Relaxed surfaces of N4B10O9 (P-6)

Miller indices refer to the conventional cell with roughly a = 8.7 Å, c = 12.7 Å. A slab's termination, or an adsorbate's site, needn't be the most stable one. Unless it was free, the lattice is the bulk crystal's, which may come from another functional.

A (0001) slab (30 B, 12 N and 27 O atoms), relaxed in r2SCAN with the first 30 atoms held:
69
Lattice="8.6834 0 0 -4.3417 7.5201 0 0 0 22.4273" pbc="T T F"
B 7.328 0.186 9.611
O 5.972 0.314 9.611
B 0.838 1.081 9.611
O 3.827 1.233 9.611
O -0.52 1.272 9.611
B 5.194 1.418 9.611
O 1.628 2.191 9.611
B 2.973 2.313 9.611
O 5.702 2.698 9.611
O 3.496 3.589 9.611
B 4.858 3.79 9.611
O 5.425 5.015 9.611
B 4.859 6.254 9.611
O 3.5 6.434 9.611
O -2.98 7.334 9.611
B 3.825 1.23 12.617
O 5.186 1.423 12.601
O 2.981 2.317 12.601
B 5.706 2.698 12.617
O -1.629 2.823 12.632
B 3.494 3.592 12.617
O 0.519 3.741 12.586
O 4.858 3.78 12.601
B -0.84 3.932 12.594
O 2.711 4.698 12.632
B 1.357 4.826 12.594
O -1.361 5.2 12.586
O 0.842 6.099 12.586
B -0.517 6.282 12.594
O -1.082 7.519 12.632
B 3.827 1.229 6.612
O 5.187 1.425 6.622
O 2.982 2.316 6.622
B 5.705 2.699 6.612
O -1.63 2.826 6.592
B 3.493 3.591 6.612
O 0.517 3.741 6.641
O 4.856 3.78 6.622
B -0.841 3.933 6.637
O 2.71 4.695 6.592
B 1.357 4.825 6.637
O -1.361 5.202 6.641
O 0.843 6.098 6.641
B -0.515 6.282 6.637
O -1.079 7.519 6.592
N 1.447 0 15.839
B 2.891 0 15.825
N 5.789 0 15.846
B 7.237 0 15.835
N -0.723 1.253 15.839
B 0.723 1.253 15.835
N 3.618 1.253 15.818
B 5.067 1.251 15.83
B -1.445 2.504 15.825
N 1.447 2.507 15.846
B 2.892 2.506 15.83
N 5.789 2.507 15.818
N -0.724 3.76 15.821
B 0.725 3.758 15.831
N 3.618 3.76 15.818
B 5.067 3.763 15.83
N -2.895 5.013 15.846
B -1.45 5.014 15.831
N 1.447 5.013 15.821
B 2.896 5.017 15.825
B -3.619 6.268 15.835
N -0.723 6.267 15.821
B 0.725 6.269 15.831
N 3.618 6.267 15.839

A (0001) slab (30 B, 12 N and 27 O atoms), relaxed in r2SCAN with the first 39 atoms held:
69
Lattice="8.6834 0 0 -4.3417 7.5201 0 0 0 22.6576" pbc="T T F"
B 3.825 1.23 9.596
O 5.186 1.423 9.58
O 2.981 2.317 9.58
B 5.706 2.698 9.596
O -1.629 2.823 9.611
B 3.494 3.592 9.596
O 0.519 3.741 9.565
O 4.858 3.78 9.58
B -0.84 3.932 9.573
O 2.711 4.698 9.611
B 1.357 4.826 9.573
O -1.361 5.2 9.565
O 0.842 6.099 9.565
B -0.517 6.282 9.573
O -1.082 7.519 9.611
N 1.447 0 12.816
B 2.887 -0.001 12.816
N 5.789 0 12.816
B 7.238 0 12.816
B 5.069 1.249 12.816
N -0.723 1.253 12.816
B 0.723 1.252 12.816
N 3.619 1.253 12.816
B -1.443 2.501 12.816
N 1.447 2.506 12.816
B 2.889 2.506 12.816
N 5.789 2.507 12.816
N -0.724 3.761 12.816
B 0.726 3.755 12.816
N 3.617 3.76 12.816
B 5.068 3.765 12.816
N -2.895 5.014 12.816
B -1.452 5.014 12.816
N 1.447 5.013 12.816
B 2.898 5.02 12.816
B -3.619 6.268 12.816
N -0.723 6.267 12.816
B 0.727 6.271 12.816
N 3.618 6.267 12.816
B 7.327 0.188 6.644
O 5.974 0.318 6.592
B 0.841 1.081 6.644
O 3.827 1.233 6.618
O -0.517 1.272 6.649
B 5.191 1.422 6.61
O 1.63 2.188 6.592
B 2.978 2.314 6.61
O 5.702 2.698 6.618
O 3.496 3.589 6.618
B 4.857 3.784 6.61
O 5.421 5.015 6.592
B 4.857 6.251 6.644
O 3.498 6.436 6.649
O -2.981 7.332 6.649
O 3.261 0 16.04
B 3.826 1.236 16.037
O 5.185 1.422 16.043
O 2.981 2.318 16.043
B 5.7 2.696 16.037
O -1.631 2.824 16.04
B 3.499 3.589 16.037
O 0.517 3.741 16.043
O 4.859 3.779 16.043
B -0.843 3.931 16.036
O 2.711 4.696 16.04
B 1.358 4.825 16.036
O -1.361 5.202 16.043
O 0.843 6.098 16.043
B -0.516 6.284 16.036
